Relaxed surfaces of Sn2ZrSe4 (Pbam)

Miller indices refer to the conventional cell with roughly a = 8.4 Å, b = 13.1 Å, c = 3.9 Å. A slab's termination, or an adsorbate's site, needn't be the most stable one. Unless it was free, the lattice is the bulk crystal's, which may come from another functional.

A (010) slab (8 Se, 4 Sn and 2 Zr atoms), relaxed in r2SCAN:
14
Lattice="3.9058 0 0 0 8.2222 0 0 0 26.7553" pbc="T T F"
Se 1.953 3.283 7.448
Sn 0 1.511 8.078
Se 0 5.897 9.428
Zr 1.953 4.113 10.025
Se 0 2.312 10.667
Sn 0 6.731 12.04
Se 1.953 4.931 12.622
Se 1.953 0.82 14.133
Sn 0 2.62 14.716
Se 0 6.423 16.089
Zr 1.953 0.002 16.731
Se 0 1.786 17.327
Sn 0 5.622 18.677
Se 1.953 7.394 19.308

A (110) slab (16 Se, 8 Sn and 4 Zr atoms), relaxed in r2SCAN:
28
Lattice="3.9058 0 0 0 15.5716 0 0 0 28.5733" pbc="T T F"
Sn 0 11.887 7.396
Se 1.953 13.513 8.331
Se 0 3.725 9.088
Se 0 10.42 9.658
Sn 0 1.119 9.912
Se 1.953 6.862 10.054
Zr 1.953 12.046 10.639
Zr 1.953 4.311 10.873
Se 0 13.649 11.624
Se 1.953 1.674 11.704
Sn 0 7.394 11.865
Se 0 4.799 12.715
Se 1.953 10.548 12.896
Sn 0 12.118 13.938
Sn 0 0.906 14.635
Se 1.953 2.477 15.677
Se 0 8.225 15.858
Sn 0 5.63 16.708
Se 1.953 11.35 16.869
Se 0 14.947 16.949
Zr 1.953 8.713 17.7
Zr 1.953 0.978 17.934
Se 1.953 6.163 18.519
Sn 0 11.906 18.661
Se 0 2.605 18.915
Se 0 9.3 19.485
Se 1.953 15.083 20.242
Sn 0 1.138 21.178

A (100) slab (16 Se, 8 Sn and 4 Zr atoms), relaxed in r2SCAN:
28
Lattice="3.9058 0 0 0 13.2239 0 0 0 32.6637" pbc="T T F"
Sn 0 8.623 7.644
Se 0 6.019 8.301
Se 1.953 9.169 9.439
Zr 1.953 6.5 10.144
Se 1.953 3.887 10.749
Sn 0 11.558 11.603
Se 0 7.018 11.952
Sn 0 4.323 12.58
Se 0 0.851 12.68
Se 1.953 10.804 13.326
Zr 1.953 0.102 14.42
Se 1.953 2.619 15.376
Sn 0 8.523 15.531
Se 0 12.572 16.152
Se 0 5.96 16.511
Sn 0 1.912 17.133
Se 1.953 9.231 17.287
Zr 1.953 6.714 18.244
Se 1.953 4.192 19.338
Se 0 7.463 19.984
Sn 0 10.935 20.084
Se 0 0.406 20.712
Sn 0 4.946 21.061
Se 1.953 10.499 21.915
Zr 1.953 13.112 22.519
Se 1.953 2.557 23.225
Se 0 12.631 24.362
Sn 0 2.011 25.02

A (210) slab (24 Se, 12 Sn and 6 Zr atoms), relaxed in r2SCAN with the first 22 atoms held:
42
Lattice="3.9058 0 0 0 27.6964 0 0 0 29.9046" pbc="T T F"
Se 0 23.751 12.132
Se 1.953 20.407 12.226
Se 1.953 27.421 12.514
Zr 1.953 2.441 12.588
Se 1.953 5.157 12.662
Se 0 8.827 13.044
Se 1.953 12.171 12.95
Sn 0 21.528 13.751
Se 0 2.35 14.481
Sn 0 14.852 14.549
Sn 0 5.098 14.553
Zr 1.953 9.975 14.551
Se 0 17.601 14.622
Sn 0 26.119 15.352
Se 0 11.123 16.058
Se 1.953 7.78 16.152
Se 1.953 14.794 16.44
Zr 1.953 17.51 16.514
Se 1.953 20.226 16.588
Se 1.953 27.239 16.876
Se 0 23.896 16.97
Sn 0 8.9 17.676
Sn 0 23.54 7.527
Se 1.953 24.749 8.959
Se 0 21.405 9.155
Sn 0 27.505 10.636
Se 0 2.528 10.704
Zr 1.953 22.571 10.655
Sn 0 11.004 11.474
Se 0 17.417 18.407
Sn 0 20.126 18.464
Zr 1.953 25.06 18.455
Sn 0 2.332 18.555
Se 0 5.082 18.658
Se 0 26.284 19.918
Se 1.953 22.946 20.196
Se 1.953 2.236 20.44
Zr 1.953 4.916 20.54
Se 1.953 7.674 20.687
Sn 0 24.193 21.602
Se 0 4.813 22.438
Sn 0 7.499 22.554
